Relaxed point defects in CaAl12O19 (P63/mmc)

Each is one defect in a periodic cell, named by the atoms that it adds and removes. Nearby atoms may have rearranged, and its site needn't be the most stable one. Unless it was free, the lattice is the bulk crystal's, which may come from another functional.

Si in place of one Al atom (Al71Ca6O114Si, atomic moments summing to 0.5 μB), loosely relaxed in HSE06:
192
Lattice="8.3426 4.8166 0 0 9.6332 0 0 0 21.8186" pbc="T T T"
Al 2.787 1.608 0.602
Al 0.008 6.415 0.608
Al 5.56 6.432 0.608
O 1.302 0.751 1.103
O 2.792 3.321 1.141
O 1.495 5.551 1.132
O 4.078 5.564 1.139
O 7.043 5.569 1.103
O 0.002 8.13 1.103
O 5.555 8.151 1.131
O 4.273 10.389 1.141
O 6.858 10.382 1.139
O 0.006 3.213 1.179
O 5.568 3.215 1.2
O 2.786 8.032 1.179
Al 1.381 4 2.379
Al 4.201 4.016 2.394
Al 6.949 4.012 2.385
Al 2.789 6.432 2.377
Al 8.333 6.43 2.364
Al 1.393 8.817 2.364
Al 4.155 8.829 2.38
Al 6.965 8.831 2.377
Al 5.579 11.263 2.394
O 0 -0.001 3.187
O 1.361 2.409 3.247
O 1.417 7.222 3.219
O 6.964 7.248 3.218
O 2.767 9.607 3.248
O 4.212 2.431 3.274
O 0.002 4.778 3.251
O 2.789 4.808 3.278
O 5.582 4.805 3.263
O 4.14 7.245 3.251
O 5.559 9.644 3.277
O 6.952 12.064 3.263
Al 2.777 1.603 4.139
Al 0.034 6.407 4.163
Al 5.567 6.458 4.163
Ca 0.06 3.095 5.419
Ca 2.708 8.139 5.419
Ca 5.572 12.846 5.442
O 1.3 0.75 5.497
O 2.691 3.011 5.453
Al 2.793 4.791 5.45
O 1.253 5.62 5.455
O 4.363 5.615 5.456
O 7.003 5.971 5.49
O 0.33 7.894 5.49
O 5.498 7.908 5.456
Al 5.546 9.655 5.451
O 3.954 10.456 5.453
O 7.043 10.606 5.456
Si 8.173 4.719 5.663
Al 2.759 1.592 6.76
Al 0.032 6.396 6.752
Al 5.556 6.463 6.752
O 4.198 2.423 7.635
O 2.782 4.805 7.631
O 8.328 4.807 7.631
O 5.553 9.64 7.631
O 1.352 2.407 7.669
O 5.57 4.804 7.658
O 1.408 7.212 7.712
O 4.135 7.241 7.664
O 6.95 7.246 7.713
O 2.761 9.601 7.668
O 8.338 9.594 7.664
O 6.946 12.055 7.658
Al 1.376 4 8.527
Al 4.188 4.007 8.512
Al 6.922 3.996 8.534
Al 2.788 6.425 8.533
Al 4.153 8.824 8.527
Al 6.959 8.834 8.534
Al 5.564 11.256 8.513
Al 8.326 6.448 8.552
Al 1.405 8.802 8.552
O 0.002 3.211 9.736
O 5.558 3.209 9.712
O 2.782 8.03 9.736
O 1.283 0.74 9.772
O 2.783 3.317 9.767
O 1.491 5.548 9.78
O 4.074 5.559 9.771
O 7.05 5.556 9.777
O 5.55 8.149 9.78
O 4.265 10.385 9.767
O 6.851 10.381 9.771
O 8.337 12.96 9.777
Al 2.775 1.602 10.295
Al 0.004 6.418 10.288
Al 5.561 6.427 10.288
Al 2.782 4.809 10.913
Al 8.338 4.814 10.921
Al 5.556 9.637 10.913
Al 5.56 3.21 11.525
Al 2.781 8.026 11.539
Al 8.342 8.029 11.539
O 4.074 4.067 12.049
O 5.56 11.128 12.049
O 2.778 1.603 12.101
O 1.49 4.066 12.056
O 7.044 4.067 12.052
O 2.782 6.306 12.052
O 8.341 6.309 12.054
O 0.001 6.42 12.098
O 5.561 6.423 12.098
O 1.292 8.885 12.054
O 4.266 8.891 12.056
O 6.852 8.889 12.052
Al 1.401 0.808 13.302
Al 2.78 3.195 13.298
Al 1.377 5.626 13.296
Al 4.184 5.627 13.295
Al 6.938 5.626 13.299
Al 5.561 8.013 13.296
Al 4.156 10.443 13.298
Al 6.965 10.443 13.296
Al 8.342 12.829 13.3
O 1.417 2.392 14.168
O 4.144 2.392 14.165
O 0 4.845 14.163
O 2.782 4.816 14.183
O 5.56 4.847 14.166
O 8.34 4.815 14.179
O 1.364 7.208 14.165
O 4.196 7.21 14.163
O 6.924 7.21 14.165
O 5.561 9.634 14.183
O 2.78 9.664 14.168
O 6.978 12.024 14.166
Al 0 3.21 15.079
Al 5.562 3.211 15.078
Al 2.78 8.027 15.079
O 1.266 3.946 16.36
O 4.295 3.94 16.36
O 6.827 3.943 16.362
Al 2.783 4.816 16.354
Ca 0.006 6.418 16.368
Ca 5.567 6.42 16.368
O 2.783 6.565 16.36
O 8.34 6.566 16.363
O 1.515 8.756 16.363
O 4.049 8.759 16.36
O 7.078 8.761 16.36
Al 0.001 9.633 16.396
Al 5.563 9.633 16.355
Ca 2.789 11.238 16.368
O 5.559 11.382 16.36
Al 0.001 3.212 17.645
Al 5.563 3.211 17.645
Al 2.783 8.027 17.645
O 0 0 18.529
O 2.783 4.817 18.543
O 5.563 9.635 18.543
O 1.422 2.393 18.551
O 4.148 2.395 18.556
O 0.002 4.845 18.557
O 5.562 4.852 18.553
O 1.364 7.207 18.554
O 4.198 7.212 18.557
O 6.924 7.211 18.554
O 2.783 9.668 18.551
O 6.983 12.023 18.553
Al 1.406 0.811 19.422
Al 2.784 3.197 19.426
Al 1.38 5.625 19.428
Al 4.185 5.629 19.428
Al 6.939 5.629 19.425
Al 0.002 8.011 19.425
Al 5.562 8.015 19.428
Al 4.16 10.446 19.426
Al 6.968 10.443 19.428
O 2.788 1.609 20.614
O 0.004 6.415 20.618
O 5.558 6.428 20.618
O 0.001 1.494 20.657
O 1.493 4.065 20.671
O 4.081 4.071 20.677
O 7.05 4.07 20.66
O 2.782 6.31 20.674
O 1.294 8.887 20.656
O 4.267 8.893 20.671
O 6.856 8.887 20.674
O 5.566 11.132 20.677
Al 0.003 3.209 21.192
Al 5.569 3.215 21.206
Al 2.78 8.031 21.192
Al 0.001 0 21.804
Al 2.786 4.812 21.815
Al 5.561 9.64 21.815

One interstitial Cu atom (Al72Ca6CuO114, charge +1), loosely relaxed in r2SCAN:
193
Lattice="8.3426 4.8166 0 0 9.6332 0 0 0 21.8186" pbc="T T T"
Al 2.787 1.633 0.569
Al 5.529 6.449 0.574
Al 8.326 11.232 0.567
O 1.28 0.781 1.021
O 8.315 12.962 1.023
O 2.777 3.344 1.136
O 1.472 5.563 1.128
O 4.048 5.586 1.139
O 7.013 5.593 1.076
O 2.773 8.039 1.123
O 5.536 8.161 1.14
O 4.273 10.407 1.125
O 6.842 10.385 1.137
O 5.549 3.235 1.167
O 8.321 8.04 1.168
Al 1.382 8.847 2.111
Al 1.357 4.015 2.346
Al 6.92 4.026 2.331
Al 8.321 6.456 2.327
Al 5.55 11.278 2.349
Al 4.183 4.031 2.356
Al 2.764 6.457 2.355
Al 4.143 8.839 2.356
Al 6.95 8.827 2.36
O 0.008 0.004 3.069
O 1.336 7.261 3.135
O 2.736 9.685 3.122
O 1.345 2.435 3.228
O 5.555 4.808 3.248
O 6.915 12.076 3.226
O 4.205 2.458 3.252
O 2.763 4.835 3.28
O 6.966 7.25 3.252
O 4.104 7.271 3.263
O 5.543 9.65 3.282
O 8.326 9.594 3.252
Al 2.779 1.664 4.131
Al 8.294 11.224 4.138
Al 5.556 6.431 4.16
Cu 1.412 8.831 4.475
Al 2.754 4.824 5.274
Al 5.543 9.655 5.301
O 2.738 3.078 5.436
Ca 0.005 3.159 5.427
O 1.268 5.776 5.419
O 3.985 10.487 5.419
O 7.053 10.536 5.439
Ca 5.602 12.844 5.445
O 1.392 0.956 5.518
O 4.279 5.7 5.468
O 6.804 5.72 5.497
O 5.538 7.896 5.471
O 8.197 12.767 5.52
Ca 3.144 7.798 5.823
Al 8.24 4.873 5.951
Al 0.006 6.413 6.762
Al 5.601 6.401 6.797
Al 2.792 11.24 6.76
O 0.016 4.771 7.639
O 4.219 12.055 7.638
O 0 0.001 7.737
O 1.382 2.402 7.698
O 2.791 4.824 7.681
O 5.593 4.766 7.677
O 1.447 7.244 7.673
O 4.195 7.21 7.744
O 7.01 7.226 7.681
O 2.796 9.575 7.67
O 5.562 9.624 7.672
O 6.953 12.051 7.702
Al 1.396 4.007 8.533
Al 4.184 3.998 8.533
Al 6.974 8.83 8.532
Al 5.569 11.24 8.535
Al 0.019 1.651 8.63
Al 2.786 6.413 8.601
Al 1.44 8.805 8.606
Al 4.184 8.83 8.596
Al 6.924 13.609 8.631
O 0.011 3.216 9.745
O 5.565 12.835 9.746
O 2.796 3.317 9.788
O 1.492 5.561 9.794
O 4.086 5.554 9.803
O 7.057 5.56 9.809
O 2.792 8.024 9.76
O 0.014 8.136 9.805
O 5.577 8.139 9.8
O 1.306 10.371 9.804
O 4.276 10.38 9.79
O 6.869 10.372 9.786
Al 0.004 6.412 10.33
Al 5.565 6.424 10.333
Al 2.793 11.242 10.33
Al 2.79 4.803 10.938
Al 5.578 9.634 10.938
Al 0.009 9.63 10.958
Al 0.005 3.214 11.566
Al 2.789 8.025 11.584
Al 5.563 12.842 11.567
O 0.006 1.494 12.071
O 1.496 4.067 12.068
O 4.077 4.068 12.072
O 2.785 6.302 12.068
O 0.004 6.421 12.123
O 5.566 6.423 12.125
O 1.298 8.886 12.076
O 4.279 8.89 12.067
O 6.86 8.889 12.072
O 5.57 11.123 12.067
O 2.786 11.238 12.122
O 7.054 13.701 12.071
Al 1.407 0.812 13.324
Al 2.785 3.196 13.317
Al 1.381 5.627 13.313
Al 4.187 5.628 13.316
Al 6.94 5.629 13.321
Al 0.002 8.013 13.324
Al 5.565 8.014 13.315
Al 4.161 10.445 13.312
Al 6.97 10.444 13.316
O 0.001 0.003 14.2
O 1.422 2.395 14.182
O 0.004 4.845 14.171
O 2.783 4.818 14.201
O 5.562 4.848 14.177
O 1.369 7.209 14.176
O 4.196 7.214 14.173
O 6.928 7.213 14.178
O 5.564 9.635 14.201
O 2.786 9.664 14.175
O 4.151 12.028 14.172
O 6.981 12.025 14.182
Al 0.001 3.215 15.086
Al 5.561 3.215 15.086
Al 2.781 8.031 15.087
Al 2.776 4.825 16.345
Al 5.556 9.642 16.339
Ca 2.791 1.62 16.356
O 4.284 3.94 16.356
O 1.258 3.956 16.36
O 6.818 3.951 16.36
Al 8.338 4.825 16.377
Ca 5.56 6.431 16.355
O 2.783 6.574 16.361
O 8.333 6.578 16.361
O 1.512 8.765 16.359
O 4.045 8.761 16.361
O 7.076 8.776 16.355
Ca 8.338 11.232 16.356
O 5.55 11.391 16.36
Al 5.55 3.223 17.631
Al 2.771 8.04 17.631
Al 8.332 8.041 17.631
O 1.408 2.409 18.541
O 2.768 4.827 18.53
O 8.329 4.832 18.5
O 5.54 4.87 18.531
O 1.354 7.218 18.543
O 6.901 7.228 18.531
O 5.551 9.649 18.531
O 2.774 9.679 18.542
O 6.967 12.036 18.539
O 4.142 2.413 18.551
O 4.17 7.232 18.561
O 8.33 9.667 18.551
Al 1.391 0.826 19.391
Al 2.771 3.209 19.407
Al 1.363 5.635 19.405
Al 4.167 5.643 19.406
Al 6.92 5.646 19.382
Al 5.545 8.03 19.406
Al 4.15 10.463 19.406
Al 6.955 10.457 19.406
Al 8.329 12.842 19.39
O 2.78 1.628 20.596
O 7.024 4.094 20.621
O 8.315 6.332 20.621
O 5.534 6.445 20.6
O 1.269 8.908 20.624
O 8.33 11.24 20.595
O 1.477 4.077 20.667
O 4.061 4.091 20.666
O 2.759 6.317 20.66
O 4.259 8.913 20.66
O 6.836 8.898 20.666
O 5.559 11.144 20.666
Al 2.764 8.046 21.114
Al 5.551 3.231 21.161
Al 8.326 8.039 21.162
Al 8.294 4.852 21.736
Al 2.766 4.83 21.791
Al 5.55 9.651 21.792

One interstitial Cu atom (Al72Ca6CuO114, charge -1), loosely relaxed in r2SCAN:
193
Lattice="8.3426 4.8166 0 0 9.6332 0 0 0 21.8186" pbc="T T T"
Al 2.773 1.61 0.62
Al 5.532 6.461 0.569
Al 8.336 11.269 0.613
O 1.24 0.798 1.021
O 1.482 5.548 1.043
O 8.289 13.001 1.025
O 5.546 3.255 1.113
O 2.777 3.353 1.071
O 4.047 5.59 1.068
O 7.01 5.616 1.052
O 2.762 8.054 1.116
O 8.311 8.059 1.127
O 5.547 8.175 1.093
O 4.31 10.426 1.053
O 6.845 10.396 1.096
Al 6.922 4.027 2.326
Al 1.334 4.054 2.277
Al 4.195 4.052 2.274
Al 2.746 6.489 2.306
Al 8.329 6.473 2.328
Al 1.355 8.847 2.298
Al 4.144 8.838 2.33
Al 5.528 11.28 2.327
Al 6.947 8.852 2.352
O 1.259 7.182 3.011
O 2.785 9.851 2.951
O 8.31 4.856 3.112
O 1.361 2.503 3.157
O 4.19 2.503 3.17
O 5.547 4.829 3.179
O 2.765 4.852 3.194
O 4.139 7.241 3.17
O 6.966 7.273 3.233
O 5.525 9.649 3.243
O 8.326 9.637 3.187
O 6.88 12.066 3.181
Al 2.779 1.814 4.124
Al 5.567 6.416 4.145
Al 8.282 11.273 4.142
Cu 2.155 9.163 4.675
Al 2.763 4.817 5.073
Al 5.487 9.606 5.332
O 2.913 3.158 5.42
Ca 5.566 3.316 5.449
O 4.311 5.618 5.412
O 1.301 5.747 5.402
Ca 8.185 7.965 5.426
O 7.093 10.304 5.437
O 4.048 10.619 5.414
O 1.317 1.358 5.512
O 6.865 5.639 5.471
O 5.519 7.833 5.473
O 7.938 12.594 5.501
Al 0.14 9.519 5.656
Ca 2.941 7.416 6.006
Al 2.78 1.646 6.742
Al 8.28 11.187 6.736
Al 5.656 6.358 6.766
O 0.024 4.775 7.696
O 5.592 4.754 7.693
O 7.029 7.225 7.675
O 0.024 9.609 7.678
O 2.818 9.597 7.711
O 5.567 9.606 7.7
O 4.201 12.046 7.703
O 1.45 2.415 7.797
O 2.806 4.839 7.792
O 1.416 7.185 7.751
O 4.243 7.163 7.821
O 6.945 11.995 7.76
Al 0.045 1.617 8.568
Al 1.404 4.017 8.569
Al 4.194 3.992 8.565
Al 1.434 8.806 8.553
Al 4.188 8.813 8.588
Al 6.985 8.814 8.552
Al 5.551 11.226 8.557
Al 6.957 13.598 8.573
Al 2.799 6.405 8.69
O 0.009 3.204 9.767
O 7.07 5.555 9.8
O 2.797 8.012 9.785
O 0.011 8.136 9.819
O 5.595 8.133 9.833
O 1.304 10.351 9.819
O 4.284 10.364 9.827
O 6.866 10.358 9.827
O 5.571 12.839 9.768
O 2.812 3.316 9.864
O 4.101 5.548 9.881
O 1.495 5.554 9.872
Al 5.588 6.417 10.331
Al 2.788 11.229 10.308
Al 8.34 11.234 10.321
Al 0.009 9.624 10.942
Al 5.582 9.625 10.949
Al 2.797 4.791 10.976
Al 0.01 3.21 11.562
Al 2.79 8.019 11.587
Al 5.563 12.839 11.562
O 0.009 1.489 12.083
O 1.495 4.062 12.111
O 4.084 4.061 12.122
O 2.79 6.3 12.111
O 0.001 6.423 12.136
O 5.578 6.42 12.141
O 1.296 8.878 12.09
O 4.283 8.878 12.091
O 6.867 8.885 12.099
O 5.567 11.121 12.09
O 2.786 11.228 12.13
O 7.053 13.702 12.083
Al 2.786 3.19 13.331
Al 1.381 5.626 13.326
Al 4.192 5.624 13.332
Al 6.946 5.627 13.318
Al 0.002 8.011 13.319
Al 5.571 8.011 13.323
Al 1.409 10.44 13.316
Al 4.162 10.44 13.315
Al 6.97 10.444 13.321
O 1.425 2.384 14.198
O 2.784 4.815 14.228
O 0.003 4.854 14.195
O 5.571 4.853 14.198
O 1.363 7.208 14.193
O 4.21 7.208 14.198
O 6.932 7.208 14.19
O 0.004 9.633 14.206
O 5.565 9.634 14.212
O 2.785 9.658 14.18
O 4.144 12.015 14.197
O 6.982 12.026 14.19
Al 0.003 3.213 15.089
Al 5.564 3.213 15.089
Al 2.782 8.031 15.089
O 4.291 3.942 16.358
O 6.826 3.948 16.361
O 1.26 3.952 16.361
Al 2.778 4.825 16.361
Al 8.341 4.826 16.392
Ca 5.572 6.432 16.353
O 2.777 6.578 16.362
O 8.332 6.576 16.363
O 1.516 8.771 16.359
O 4.04 8.775 16.361
O 7.074 8.768 16.358
Al 5.559 9.643 16.374
Ca 2.789 11.24 16.358
Ca 8.339 11.243 16.358
O 5.562 11.392 16.364
Al 5.555 3.225 17.631
Al 2.772 8.045 17.632
Al 8.336 8.043 17.631
O 1.416 2.404 18.524
O 4.136 2.407 18.532
O 2.77 4.832 18.501
O 8.336 4.835 18.489
O 5.549 4.877 18.513
O 1.35 7.224 18.529
O 4.187 7.231 18.528
O 6.906 7.229 18.519
O 2.775 9.683 18.535
O 5.553 9.653 18.505
O 8.332 9.684 18.53
O 6.977 12.043 18.529
Al 1.396 0.829 19.403
Al 2.772 3.209 19.399
Al 1.365 5.645 19.401
Al 4.172 5.649 19.39
Al 6.927 5.649 19.385
Al 5.549 8.033 19.398
Al 4.149 10.464 19.411
Al 6.959 10.465 19.403
Al 8.334 12.848 19.403
O 2.778 1.622 20.599
O 1.48 4.08 20.616
O 4.065 4.094 20.617
O 7.029 4.105 20.601
O 2.769 6.33 20.62
O 8.318 6.337 20.599
O 5.539 6.451 20.577
O 1.271 8.912 20.614
O 4.263 8.908 20.631
O 6.843 8.905 20.627
O 5.567 11.148 20.62
O 8.334 11.255 20.597
Al 5.555 3.234 21.139
Al 8.331 8.046 21.148
Al 2.762 8.055 21.133
Al 2.771 4.828 21.751
Al 8.301 4.861 21.756
Al 5.568 9.661 21.771

One interstitial Cu atom (Al72Ca6CuO114, atomic moments summing to 0.6 μB), loosely relaxed in r2SCAN:
193
Lattice="8.3426 4.8166 0 0 9.6332 0 0 0 21.8186" pbc="T T T"
Al 2.787 1.627 0.586
Al 5.547 6.457 0.572
Al 8.336 11.257 0.58
O 1.27 0.792 1.023
O 8.317 12.986 1.03
O 5.562 3.252 1.13
O 2.786 3.356 1.095
O 1.487 5.571 1.083
O 4.058 5.594 1.095
O 7.03 5.61 1.073
O 2.778 8.053 1.115
O 8.326 8.057 1.147
O 5.556 8.172 1.115
O 4.301 10.423 1.082
O 6.852 10.396 1.111
Al 1.374 8.85 2.2
Al 1.352 4.043 2.301
Al 6.941 4.034 2.34
Al 4.209 4.056 2.296
Al 2.76 6.488 2.327
Al 8.34 6.469 2.34
Al 4.158 8.838 2.332
Al 5.555 11.287 2.327
Al 6.965 8.849 2.363
O 2.779 9.788 3.015
O 0.015 0.025 3.114
O 1.33 7.257 3.101
O 1.374 2.481 3.185
O 4.218 2.5 3.198
O 0.002 4.824 3.209
O 2.775 4.849 3.222
O 5.565 4.832 3.199
O 4.135 7.257 3.208
O 6.909 12.073 3.196
O 6.984 7.273 3.256
O 5.54 9.654 3.258
Al 2.814 1.77 4.104
Al 8.304 11.278 4.143
Al 5.57 6.424 4.153
Cu 1.927 9.113 4.622
Al 2.759 4.805 5.123
Al 5.503 9.617 5.307
O 2.811 3.115 5.419
O 4.298 5.618 5.431
O 1.303 5.762 5.411
O 7.081 10.381 5.433
O 4.023 10.586 5.401
O 1.318 1.184 5.518
Ca 5.572 3.251 5.475
O 6.823 5.667 5.484
O 5.5 7.85 5.475
Ca 8.283 7.983 5.464
O 8.027 12.653 5.502
Al 8.333 14.398 5.79
Ca 3.011 7.495 5.942
Al 2.78 1.626 6.744
Al 8.302 11.201 6.744
Al 5.629 6.371 6.782
O 1.41 2.415 7.74
O 0.017 4.771 7.669
O 5.585 4.754 7.687
O 1.427 7.203 7.712
O 7.018 7.226 7.67
O 0.006 9.612 7.685
O 2.801 9.579 7.674
O 5.558 9.611 7.687
O 4.2 12.049 7.671
O 6.935 12.015 7.727
O 2.795 4.832 7.753
O 4.221 7.17 7.797
Al 6.975 8.82 8.543
Al 5.549 11.229 8.547
Al 0.028 1.629 8.587
Al 1.396 4.01 8.556
Al 4.183 3.993 8.554
Al 1.43 8.801 8.568
Al 4.18 8.817 8.584
Al 6.935 13.597 8.597
Al 2.787 6.403 8.665
O 0.006 3.205 9.754
O 2.795 3.311 9.83
O 1.486 5.554 9.842
O 7.062 5.554 9.795
O 2.788 8.017 9.77
O 0.006 8.133 9.804
O 5.585 8.132 9.816
O 1.299 10.357 9.799
O 4.272 10.367 9.806
O 6.861 10.363 9.807
O 5.562 12.832 9.758
O 4.091 5.544 9.853
Al 5.575 6.416 10.33
Al 2.784 11.23 10.32
Al 8.336 11.23 10.328
Al 0.006 9.624 10.944
Al 5.574 9.625 10.942
Al 2.789 4.792 10.962
Al 0.004 3.209 11.56
Al 2.786 8.018 11.583
Al 5.559 12.837 11.564
O 0.005 1.488 12.072
O 1.491 4.062 12.094
O 4.075 4.059 12.102
O 2.784 6.299 12.093
O 5.57 6.418 12.132
O 1.293 8.879 12.079
O 4.277 8.88 12.079
O 6.861 8.885 12.086
O 5.562 11.119 12.078
O 2.781 11.229 12.125
O 8.34 11.238 12.13
O 7.049 13.7 12.073
Al 2.782 3.19 13.327
Al 1.377 5.625 13.321
Al 4.187 5.624 13.324
Al 6.941 5.626 13.317
Al 5.566 8.01 13.318
Al 1.405 10.44 13.316
Al 4.159 10.439 13.314
Al 6.966 10.442 13.318
Al 8.341 12.827 13.319
O 1.42 2.386 14.19
O 0 4.85 14.186
O 2.781 4.815 14.217
O 5.565 4.848 14.186
O 1.362 7.208 14.186
O 4.202 7.208 14.187
O 6.928 7.208 14.184
O 0 9.632 14.199
O 5.562 9.632 14.206
O 2.782 9.658 14.176
O 4.142 12.017 14.189
O 6.977 12.025 14.184
Al 0 3.213 15.087
Al 5.561 3.212 15.087
Al 2.78 8.03 15.087
Al 2.778 4.825 16.348
Ca 5.571 6.43 16.35
Ca 2.787 1.612 16.351
O 4.291 3.944 16.357
O 1.261 3.952 16.359
O 6.825 3.95 16.359
Al 8.341 4.826 16.385
O 2.778 6.576 16.362
O 8.334 6.576 16.362
O 1.515 8.769 16.359
O 4.043 8.77 16.359
O 7.076 8.769 16.357
Al 5.56 9.642 16.362
Ca 8.341 11.241 16.351
O 5.56 11.392 16.363
Al 5.558 3.226 17.629
Al 2.777 8.043 17.63
Al 8.339 8.044 17.629
O 1.418 2.409 18.53
O 4.145 2.412 18.539
O 2.775 4.833 18.512
O 8.338 4.836 18.494
O 5.553 4.874 18.521
O 1.358 7.225 18.534
O 4.187 7.233 18.54
O 6.912 7.231 18.525
O 2.78 9.683 18.537
O 5.558 9.652 18.513
O 8.337 9.68 18.535
O 6.977 12.043 18.532
Al 1.4 0.831 19.395
Al 2.778 3.212 19.4
Al 1.37 5.643 19.398
Al 4.178 5.648 19.394
Al 6.931 5.65 19.384
Al 5.554 8.032 19.4
Al 4.156 10.466 19.404
Al 6.963 10.464 19.4
Al 8.338 12.848 19.395
O 2.785 1.628 20.594
O 1.484 4.085 20.639
O 4.07 4.097 20.635
O 7.037 4.103 20.612
O 2.772 6.328 20.634
O 8.326 6.338 20.61
O 5.548 6.45 20.589
O 1.278 8.913 20.618
O 4.27 8.913 20.642
O 6.848 8.906 20.642
O 5.57 11.148 20.636
O 8.338 11.252 20.592
Al 5.561 3.236 21.143
Al 2.771 8.054 21.122
Al 8.336 8.047 21.154
Al 8.31 4.861 21.748
Al 2.777 4.838 21.766
Al 5.568 9.659 21.778

One interstitial Cu atom (Al72Ca6CuO114, charge +2, atomic moments summing to 1 μB), loosely relaxed in r2SCAN:
193
Lattice="8.3426 4.8166 0 0 9.6332 0 0 0 21.8186" pbc="T T T"
Al 2.746 1.598 0.552
Al 0.033 6.413 0.552
Al 5.561 6.385 0.565
O 4.243 10.361 1.02
O 6.879 10.36 1.02
O 5.561 8.099 1.081
O 5.562 12.837 1.139
O 2.782 3.3 1.163
O 1.5 5.55 1.151
O 4.081 5.533 1.157
O 7.043 5.533 1.157
O 2.783 8.01 1.181
O 8.338 8.01 1.181
O 1.279 10.366 1.15
O 8.34 12.934 1.163
Al 5.56 11.214 2.039
Al 4.156 8.794 2.323
Al 6.967 8.795 2.323
Al 1.371 3.997 2.363
Al 4.186 4.001 2.373
Al 2.795 6.42 2.365
Al 8.328 6.426 2.356
Al 1.414 8.811 2.355
Al 6.933 13.631 2.364
O 5.561 9.652 3.049
O 2.794 9.593 3.241
O 8.328 9.592 3.244
O 4.22 11.97 3.193
O 6.902 11.97 3.191
O 1.333 2.42 3.27
O 5.563 4.731 3.295
O 2.782 4.795 3.299
O 1.445 7.239 3.27
O 4.148 7.232 3.265
O 6.973 7.23 3.26
O 8.341 14.428 3.299
Al 2.711 1.579 4.14
Al 0.07 6.393 4.14
Al 5.561 6.42 4.164
Cu 5.56 11.266 4.397
Al 0.025 9.617 5.328
O 2.839 3.032 5.427
Al 2.758 4.8 5.415
Ca 2.808 8.007 5.413
Ca 8.31 8.001 5.413
O 1.561 10.472 5.448
O 8.274 12.67 5.42
O 1.219 5.663 5.455
O 4.293 5.686 5.488
O 6.841 5.689 5.479
O 5.565 7.861 5.494
O 4.152 10.455 5.469
O 6.969 10.459 5.47
Ca 5.579 3.684 5.852
Al 5.562 9.497 5.998
Al 2.776 1.661 6.777
Al 0.003 6.481 6.777
Al 5.563 6.492 6.809
O 1.345 2.478 7.62
O 2.784 4.847 7.628
O 1.434 7.296 7.62
O 4.222 2.482 7.664
O 8.337 4.848 7.652
O 5.563 4.871 7.743
O 4.142 7.306 7.673
O 6.98 7.305 7.674
O 2.815 9.661 7.668
O 5.562 9.66 7.749
O 8.308 9.661 7.668
O 6.902 12.117 7.667
Al 0.007 1.653 8.533
Al 1.37 4.055 8.522
Al 2.772 6.473 8.531
Al 1.407 8.875 8.521
Al 4.164 4.052 8.602
Al 6.963 4.054 8.608
Al 6.998 8.85 8.64
Al 4.125 8.851 8.64
Al 5.562 11.324 8.621
O 0.009 3.252 9.735
O 2.771 8.068 9.734
O 1.297 0.79 9.763
O 5.561 3.252 9.758
O 2.774 3.36 9.767
O 1.486 5.604 9.755
O 4.062 5.605 9.778
O 7.058 5.606 9.787
O 0.007 8.174 9.775
O 5.561 8.173 9.804
O 4.269 10.424 9.799
O 6.854 10.423 9.799
Al 2.772 1.646 10.329
Al 5.56 6.448 10.33
Al 0.009 6.461 10.329
Al 0.012 0.039 10.933
Al 2.768 4.856 10.93
Al 5.561 9.669 10.962
Al 0.001 3.24 11.569
Al 5.562 3.243 11.592
Al 2.777 8.057 11.568
O 0.003 1.52 12.058
O 2.779 1.636 12.113
O 1.487 4.106 12.052
O 4.062 4.102 12.053
O 7.06 4.102 12.056
O 2.776 6.337 12.054
O 5.56 6.444 12.114
O 0.003 6.45 12.113
O 1.292 8.923 12.056
O 4.267 8.917 12.065
O 6.854 8.916 12.065
O 5.562 11.153 12.073
Al 1.405 0.838 13.311
Al 2.779 3.219 13.306
Al 1.374 5.654 13.31
Al 4.185 5.651 13.308
Al 6.937 5.651 13.308
Al 0 8.035 13.307
Al 5.561 8.033 13.32
Al 4.156 10.468 13.324
Al 6.966 10.467 13.324
O 0 0.023 14.195
O 1.411 2.422 14.158
O 4.145 2.422 14.165
O 2.779 4.839 14.193
O 0.003 4.871 14.174
O 5.561 4.86 14.159
O 1.369 7.238 14.158
O 4.192 7.23 14.166
O 6.928 7.23 14.167
O 2.777 9.689 14.175
O 5.561 9.654 14.199
O 6.977 12.054 14.166
Al 5.561 3.229 15.084
Al 2.78 8.046 15.082
Al 8.342 8.046 15.082
O 0.014 1.755 16.346
Al 2.78 4.824 16.293
Al 8.342 4.824 16.287
O 2.765 6.571 16.346
Ca 2.763 1.613 16.368
O 1.271 3.943 16.354
O 4.299 3.961 16.355
O 6.822 3.962 16.355
Ca 0.017 6.429 16.368
Ca 5.561 6.416 16.369
O 1.508 8.759 16.353
O 4.043 8.762 16.357
O 7.079 8.762 16.357
Al 5.56 9.64 16.352
O 5.56 11.394 16.353
Al 0.001 3.204 17.626
Al 2.777 8.021 17.626
Al 5.561 12.842 17.627
O 0.006 4.836 18.543
O 2.777 4.807 18.547
O 4.198 7.185 18.528
O 6.924 7.185 18.528
O 0.002 9.624 18.548
O 5.56 9.622 18.504
O 2.773 9.653 18.542
O 4.14 12.022 18.542
O 6.981 12.021 18.541
O 1.403 2.39 18.553
O 5.561 4.814 18.57
O 1.376 7.206 18.553
Al 2.772 3.188 19.402
Al 1.379 5.619 19.405
Al 4.181 5.611 19.405
Al 6.94 5.611 19.405
Al 0.006 8.004 19.401
Al 5.561 7.993 19.371
Al 1.399 10.436 19.404
Al 4.154 10.432 19.383
Al 6.967 10.432 19.383
O 2.764 1.599 20.592
O 0.015 6.415 20.592
O 5.561 6.393 20.599
O 4.266 8.855 20.623
O 6.855 8.855 20.623
O 5.561 11.1 20.631
O 4.062 4.049 20.675
O 1.483 4.059 20.686
O 2.788 6.292 20.682
O 8.334 6.293 20.682
O 1.296 8.875 20.686
O 7.06 13.682 20.675
Al 5.56 12.826 21.106
Al 2.786 8.011 21.162
Al 8.337 8.012 21.161
Al 5.561 9.569 21.718
Al 2.783 4.797 21.798
Al 8.339 14.43 21.795
